Relaxed surfaces of Hf3Te2Sr2 (I4/mmm)

Miller indices refer to the conventional cell with roughly a = 4.6 Å, c = 38.6 Å. A slab's termination, or an adsorbate's site, needn't be the most stable one. Unless it was free, the lattice is the bulk crystal's, which may come from another functional.

A (001) slab (6 Hf, 4 Sr and 4 Te atoms), relaxed in r2SCAN:
14
Lattice="4.5393 0 0 0 4.5393 0 0 0 32.2508" pbc="T T F"
Te 0 0 7.674
Sr 2.27 2.27 8.036
Sr 0 0 10.953
Te 2.27 2.27 11.694
Hf 2.27 0 14.016
Hf 0 2.27 14.016
Hf 0 0 16.125
Hf 2.27 2.27 16.125
Hf 2.27 0 18.235
Hf 0 2.27 18.235
Te 2.27 2.27 20.557
Sr 0 0 21.298
Sr 2.27 2.27 24.215
Te 0 0 24.577

A (001) slab with Sr2Te2 beyond the crystal's formula (6 Hf, 6 Sr and 6 Te atoms), relaxed in r2SCAN:
18
Lattice="4.5393 0 0 0 4.5393 0 0 0 38.9264" pbc="T T F"
Te 2.27 2.27 7.52
Sr 0 0 7.705
Sr 2.27 2.27 10.882
Te 0 0 11.034
Sr 0 0 14.268
Te 2.27 2.27 15.054
Hf 2.27 0 17.352
Hf 0 2.27 17.352
Hf 0 0 19.463
Hf 2.27 2.27 19.463
Hf 2.27 0 21.574
Hf 0 2.27 21.574
Te 2.27 2.27 23.873
Sr 0 0 24.659
Te 0 0 27.892
Sr 2.27 2.27 28.044
Sr 0 0 31.222
Te 2.27 2.27 31.406

A (001) slab with Sr4Te4 beyond the crystal's formula (6 Hf, 8 Sr and 8 Te atoms), relaxed in r2SCAN:
22
Lattice="4.5393 0 0 0 4.5393 0 0 0 46.9392" pbc="T T F"
Te 0 0 8.19
Sr 2.27 2.27 8.382
Sr 0 0 11.59
Te 2.27 2.27 11.698
Te 0 0 15.047
Sr 2.27 2.27 15.002
Sr 0 0 18.28
Te 2.27 2.27 19.061
Hf 2.27 0 21.358
Hf 0 2.27 21.358
Hf 0 0 23.47
Hf 2.27 2.27 23.47
Hf 2.27 0 25.581
Hf 0 2.27 25.581
Te 2.27 2.27 27.879
Sr 0 0 28.66
Te 0 0 31.892
Sr 2.27 2.27 31.937
Te 2.27 2.27 35.241
Sr 0 0 35.349
Sr 2.27 2.27 38.557
Te 0 0 38.749

A (001) slab with Hf3Te2 beyond the crystal's formula (24 Hf, 14 Sr and 16 Te atoms), relaxed in r2SCAN:
54
Lattice="4.5393 0 0 0 9.0787 0 0 0 52.4293" pbc="T T F"
Te 0 4.549 7.651
Te 0 0.01 7.828
Sr 2.27 2.383 8.141
Sr 2.27 6.716 8.14
Sr 0 0.01 11.003
Te 2.27 2.285 11.829
Te 2.27 6.814 11.829
Hf 2.27 0.011 14.026
Hf 0 2.282 14.003
Hf 2.27 4.55 13.975
Hf 0 6.818 14.003
Hf 0 0.011 16.115
Hf 2.27 2.295 16.123
Hf 0 4.55 16.085
Hf 2.27 6.805 16.123
Hf 2.27 0.011 18.232
Hf 0 2.282 18.234
Hf 2.27 4.55 18.235
Hf 0 6.817 18.234
Te 2.27 2.281 20.534
Te 2.27 6.82 20.534
Sr 0 0.011 21.325
Sr 0 4.55 21.324
Te 0 0.013 24.544
Te 0 4.552 24.542
Sr 2.27 2.283 24.551
Sr 2.27 6.822 24.553
Te 2.27 2.257 27.886
Sr 0 4.526 27.876
Te 2.27 6.796 27.887
Sr 0 9.065 27.878
Sr 2.27 2.259 31.105
Sr 2.27 6.798 31.106
Te 0 4.529 31.895
Te 0 9.067 31.895
Hf 0 2.259 34.197
Hf 2.27 4.531 34.195
Hf 0 6.798 34.194
Hf 2.27 9.066 34.195
Hf 2.27 2.259 36.314
Hf 0 4.543 36.307
Hf 2.27 6.798 36.344
Hf 0 9.054 36.307
Hf 0 2.259 38.404
Hf 2.27 4.531 38.426
Hf 2.27 9.066 38.426
Hf 0 6.799 38.454
Te 0 4.534 40.6
Te 0 9.063 40.6
Sr 2.27 2.259 41.427
Sr 0 4.632 44.29
Sr 0 8.965 44.288
Te 2.27 2.259 44.601
Te 2.27 6.799 44.779

A (001) slab with Sr4 beyond the crystal's formula (6 Hf, 8 Sr and 4 Te atoms), relaxed in r2SCAN:
18
Lattice="4.5393 0 0 0 4.5393 0 0 0 45.3714" pbc="T T F"
Sr 0 0 7.875
Sr 2.27 2.27 10.587
Sr 0 0 13.477
Te 2.27 2.27 14.153
Sr 2.27 2.27 17.397
Te 0 0 18.31
Hf 2.27 0 20.57
Hf 0 2.27 20.57
Hf 0 0 22.686
Hf 2.27 2.27 22.686
Hf 2.27 0 24.802
Hf 0 2.27 24.802
Te 0 0 27.061
Sr 2.27 2.27 27.974
Te 2.27 2.27 31.218
Sr 0 0 31.894
Sr 2.27 2.27 34.784
Sr 0 0 37.496
